Relaxed structures: Fm-3m BaF2(110) on P-4m2 CdZnTe2(100) [zincblende (110)]

3 cells of BaF2(110) on 3 of CdZnTe2(100), with [1-1-2] along [011]; the film is strained by +3.7% and +1.8% in the plane and −2.2% along its normal. The learned potential PET-MAD placed the film on the substrate, for up to three pairs of terminations. DFT then relaxed up to 6 Å on each side of the interface, with the rest of the substrate held and the rest of the film rigid, and the same atoms of each slab alone.

The interface (27 Ba, 15 Cd, 54 F, 30 Te and 15 Zn atoms), relaxed in r2SCAN+rVV10:
141
Lattice="4.4305 6.3806 0 -8.861 6.3806 0 0 0 53.76" pbc="T T F"
Te -0.002 1.645 6.897
Te -4.432 8.025 6.897
Te -0.002 8.025 6.897
Zn -2.219 2.778 7.686
Zn -6.649 9.159 7.686
Zn -2.218 9.159 7.686
Cd 0.002 0.088 9.241
Cd -4.429 6.468 9.241
Cd 0.001 6.468 9.241
Te -2.216 4.718 9.411
Te 2.215 4.718 9.411
Te -2.216 11.098 9.411
Te 0 1.727 11.566
Zn -2.215 3.19 11.566
Zn 2.215 3.19 11.566
Te -4.431 8.108 11.566
Te 0 8.108 11.566
Zn -2.215 9.571 11.566
Cd 0 0 13.781
Te -2.215 4.653 13.781
Te 2.215 4.653 13.781
Cd -4.43 6.381 13.781
Cd 0 6.381 13.781
Te -2.215 11.034 13.781
Te 0 1.727 15.996
Zn -2.215 3.19 15.996
Zn 2.215 3.19 15.996
Te -4.431 8.108 15.996
Te 0 8.108 15.996
Zn -2.215 9.571 15.996
Cd 0 0 18.212
Te -2.215 4.653 18.212
Te 2.215 4.653 18.212
Cd -4.43 6.381 18.212
Cd 0 6.381 18.212
Te -2.215 11.034 18.212
Te 0 1.727 20.427
Zn -2.215 3.19 20.427
Zn 2.215 3.19 20.427
Te -4.431 8.108 20.427
Te 0 8.108 20.427
Zn -2.215 9.571 20.427
Te 2.205 4.665 22.592
Te -2.188 11.061 22.633
Cd -4.423 12.738 22.596
Te -2.24 4.654 22.654
Cd -0.033 6.392 22.661
Cd -4.412 6.452 22.711
Zn -6.625 9.539 24.75
Te -0.01 1.757 24.77
Zn -2.259 3.215 24.885
Te -0.061 8.135 24.878
Zn -2.207 9.707 24.911
Te -4.373 8.123 24.992
Cd -4.472 12.369 26.457
Te 2.111 4.581 26.916
Cd -0.214 6.235 26.881
Cd -4.164 6.19 27.043
Te -2.16 4.297 27.241
Te -2.168 11.073 27.174
F -0.489 7.058 28.967
F -3.872 6.817 29.187
Ba -0.17 9.578 29.813
Ba -6.139 7.816 29.952
F 0.657 2.966 30.08
Ba 1.381 5.458 30.131
F -5.402 10.303 30.128
F 1.791 8.009 30.226
F -5.986 5.252 30.649
Ba -2.569 6.536 31.849
F -1.655 8.99 31.837
F -3.199 3.978 31.866
Ba -0.952 2.357 31.981
F -0.337 5.077 32.002
F -7.646 7.171 32.007
F -4.588 8.193 31.999
Ba -3.749 10.874 31.962
F 2.889 6.067 32.134
F -3.913 6.023 34.04
F -0.998 7.123 34.042
F -2.502 1.806 34.121
F 0.569 2.92 34.128
Ba -4.66 3.372 34.059
F -6.78 4.995 34.142
Ba 1.256 5.537 34.131
Ba -6.113 7.664 34.102
F -5.371 10.286 34.09
Ba -0.96 2.333 36.221
F -3.151 3.94 36.221
F -0.246 4.979 36.222
F 2.756 6.067 36.221
Ba -2.437 6.586 36.221
F -7.63 7.105 36.222
F -4.628 8.194 36.221
F -1.722 9.232 36.222
Ba -3.914 10.84 36.221
F -2.461 1.788 38.351
F 0.541 2.877 38.35
Ba -4.652 3.396 38.351
F -6.843 5.003 38.35
Ba 1.255 5.523 38.351
F -3.938 6.042 38.351
F -0.936 7.13 38.35
Ba -6.129 7.65 38.351
F -5.415 10.296 38.351
Ba -0.96 2.333 40.48
F -3.151 3.94 40.48
F -0.246 4.979 40.48
F 2.756 6.067 40.48
Ba -2.437 6.586 40.48
F -7.63 7.105 40.48
F -4.628 8.194 40.48
F -1.722 9.232 40.48
Ba -3.914 10.84 40.48
F -2.454 1.787 42.632
F 0.541 2.875 42.631
Ba -4.653 3.397 42.596
F -6.843 5.002 42.631
Ba 1.254 5.524 42.596
F -3.931 6.041 42.632
F -0.936 7.128 42.631
Ba -6.13 7.651 42.596
F -5.408 10.295 42.632
F -3.158 3.931 44.749
F 2.749 6.058 44.749
F -4.635 8.185 44.749
Ba -0.96 2.329 44.839
F -0.237 4.979 44.751
Ba -2.437 6.582 44.839
F -7.621 7.105 44.751
F -1.714 9.232 44.751
Ba -3.914 10.836 44.839
Ba -4.651 3.389 46.743
Ba 1.257 5.516 46.743
Ba -6.127 7.643 46.743
F 0.66 2.921 46.821
F -6.724 5.048 46.821
F -4.06 5.981 46.813
F -0.817 7.175 46.821
F 1.847 8.108 46.813
F -5.537 10.235 46.813

The strained slab of Fm-3m BaF2(110) alone (27 Ba and 54 F atoms), relaxed in r2SCAN+rVV10:
81
Lattice="4.4305 6.3806 0 -8.861 6.3806 0 0 0 30.24" pbc="T T F"
F -6.719 5.054 6.647
F 0.667 2.928 6.65
Ba -4.644 3.394 6.729
Ba 1.262 5.52 6.727
F -4.056 5.982 6.66
F -0.81 7.181 6.654
Ba -6.12 7.647 6.728
F 1.852 8.117 6.654
F -5.532 10.239 6.657
Ba -0.955 2.334 8.63
Ba -2.431 6.587 8.634
Ba -3.908 10.841 8.629
F -3.15 3.936 8.726
F -0.233 4.982 8.723
F 2.757 6.064 8.722
F -7.617 7.11 8.722
F -4.626 8.19 8.724
F -1.711 9.239 8.723
F -2.452 1.789 10.845
F 0.545 2.879 10.844
F -6.84 5.007 10.844
F -3.928 6.045 10.845
F -0.933 7.132 10.844
F -5.405 10.298 10.843
Ba -4.647 3.399 10.879
Ba 1.26 5.526 10.878
Ba -6.125 7.654 10.879
Ba -0.955 2.336 12.993
F -3.146 3.943 12.993
F -0.241 4.982 12.994
F 2.761 6.07 12.993
Ba -2.432 6.59 12.993
F -7.625 7.109 12.994
F -4.623 8.197 12.993
F -1.718 9.236 12.994
Ba -3.909 10.844 12.993
F -2.456 1.792 15.123
F 0.546 2.88 15.122
Ba -4.647 3.399 15.123
F -6.838 5.007 15.122
Ba 1.26 5.526 15.123
F -3.933 6.045 15.123
F -0.931 7.134 15.122
Ba -6.124 7.653 15.123
F -5.41 10.299 15.123
Ba -0.955 2.336 17.252
F -3.146 3.943 17.252
F -0.241 4.982 17.252
F 2.761 6.07 17.252
Ba -2.432 6.59 17.252
F -7.625 7.109 17.252
F -4.623 8.197 17.252
F -1.718 9.236 17.252
Ba -3.909 10.844 17.252
F -2.45 1.791 19.404
F 0.545 2.878 19.403
Ba -4.648 3.401 19.368
F -6.839 5.005 19.403
Ba 1.259 5.528 19.368
F -3.926 6.045 19.404
F -0.931 7.132 19.403
Ba -6.125 7.654 19.368
F -5.403 10.298 19.404
F -3.154 3.935 21.521
F -0.232 4.982 21.523
F 2.754 6.061 21.521
F -7.617 7.109 21.523
F -4.63 8.188 21.521
F -1.709 9.236 21.523
Ba -0.955 2.332 21.611
Ba -2.432 6.586 21.611
Ba -3.909 10.839 21.611
Ba -4.646 3.393 23.515
Ba 1.261 5.52 23.515
Ba -6.123 7.646 23.515
F 0.665 2.924 23.593
F -6.72 5.051 23.593
F -4.055 5.985 23.585
F -0.812 7.178 23.593
F 1.852 8.111 23.585
F -5.532 10.238 23.585

The interface (27 Ba, 15 Cd, 54 F, 30 Te and 15 Zn atoms), relaxed in r2SCAN+rVV10:
141
Lattice="4.4305 6.3806 0 -8.861 6.3806 0 0 0 53.76" pbc="T T F"
Te -2.219 4.465 6.708
Te 2.211 4.465 6.708
Te -2.219 10.846 6.708
Cd -4.434 5.92 7.427
Cd -0.004 5.92 7.427
Cd -4.434 12.3 7.427
Zn -2.218 3.23 9.014
Zn 2.213 3.23 9.014
Zn -2.218 9.61 9.014
Te -0.003 1.747 9.073
Te -4.434 8.128 9.073
Te -0.003 8.128 9.073
Cd 0 0 11.277
Te -2.215 4.653 11.277
Te 2.215 4.653 11.277
Cd -4.43 6.381 11.277
Cd 0 6.381 11.277
Te -2.215 11.034 11.277
Te 0 1.727 13.492
Zn -2.215 3.19 13.492
Zn 2.215 3.19 13.492
Te -4.431 8.108 13.492
Te 0 8.108 13.492
Zn -2.215 9.571 13.492
Cd 0 0 15.707
Te -2.215 4.653 15.707
Te 2.215 4.653 15.707
Cd -4.43 6.381 15.707
Cd 0 6.381 15.707
Te -2.215 11.034 15.707
Te 0 1.727 17.923
Zn -2.215 3.19 17.923
Zn 2.215 3.19 17.923
Te -4.431 8.108 17.923
Te 0 8.108 17.923
Zn -2.215 9.571 17.923
Cd 0 0 20.138
Te -2.215 4.653 20.138
Te 2.215 4.653 20.138
Cd -4.43 6.381 20.138
Cd 0 6.381 20.138
Te -2.215 11.034 20.138
Zn -2.245 3.162 22.315
Zn -6.661 9.542 22.319
Zn -2.252 9.543 22.314
Te -0.024 1.699 22.377
Te -4.455 8.052 22.416
Te -0.032 8.073 22.373
Te -2.292 4.666 24.505
Te 2.184 4.684 24.494
Te -2.253 11.052 24.501
Cd -0.063 6.385 24.648
Cd -0.028 0.044 24.69
Cd -4.486 6.439 24.787
Zn -2.312 2.723 26.232
Zn -2.308 9.085 26.192
Zn -6.671 9.161 26.269
Te -0.065 1.649 26.971
Te -0.083 7.943 26.98
Te -4.492 8.007 27.112
F 2.182 3.581 30.007
F -5.217 5.691 30.135
F -1.991 6.896 30.106
F -3.467 11.122 30.096
F -0.511 2.671 30.158
Ba 0.094 5.256 30.175
Ba -7.288 7.341 30.199
F 0.706 7.855 30.187
Ba -1.393 9.495 30.23
Ba -2.115 2.057 32.133
Ba -3.601 6.301 32.108
Ba -5.095 10.548 32.08
F 0.061 0.426 32.183
F -4.314 3.664 32.21
F -1.406 4.711 32.177
F 1.591 5.766 32.171
F -5.794 7.918 32.183
F -2.905 8.944 32.196
F -0.619 2.597 34.309
F 2.274 3.625 34.288
Ba 0.087 5.239 34.33
F -5.115 5.756 34.297
F -2.105 6.848 34.3
Ba -7.299 7.361 34.333
F 0.795 7.877 34.302
Ba -1.399 9.492 34.34
F -3.591 11.098 34.286
F 0.058 0.438 36.438
Ba -2.133 2.045 36.438
F -4.324 3.653 36.437
F -1.419 4.691 36.438
F 1.583 5.78 36.437
Ba -3.61 6.299 36.438
F -5.801 7.907 36.437
F -2.896 8.945 36.438
Ba -5.087 10.553 36.438
F -0.632 2.589 38.567
F 2.273 3.628 38.567
Ba 0.082 5.236 38.567
F -5.111 5.755 38.567
F -2.109 6.843 38.567
Ba -7.302 7.363 38.567
F 0.797 7.882 38.567
Ba -1.395 9.489 38.567
F -3.586 11.097 38.567
F 0.058 0.438 40.696
Ba -2.133 2.045 40.696
F -4.324 3.653 40.696
F -1.419 4.691 40.696
F 1.583 5.78 40.696
Ba -3.61 6.299 40.696
F -5.801 7.907 40.696
F -2.896 8.945 40.696
Ba -5.087 10.553 40.696
F -0.632 2.587 42.847
F 2.28 3.627 42.848
Ba 0.081 5.237 42.812
F -5.104 5.754 42.848
F -2.109 6.841 42.847
Ba -7.303 7.364 42.812
F 0.803 7.881 42.848
Ba -1.395 9.491 42.812
F -3.586 11.095 42.847
F 0.067 0.438 44.967
F -4.331 3.644 44.965
F -1.41 4.691 44.967
F 1.576 5.771 44.965
F -5.808 7.898 44.965
F -2.887 8.945 44.967
Ba -2.133 2.042 45.055
Ba -3.61 6.295 45.055
Ba -5.087 10.549 45.055
F -0.513 2.634 47.037
F 2.151 3.567 47.029
Ba 0.084 5.229 46.959
F -5.233 5.694 47.029
F -1.99 6.887 47.037
Ba -7.301 7.356 46.959
F 0.674 7.821 47.029
Ba -1.393 9.483 46.959
F -3.467 11.141 47.037
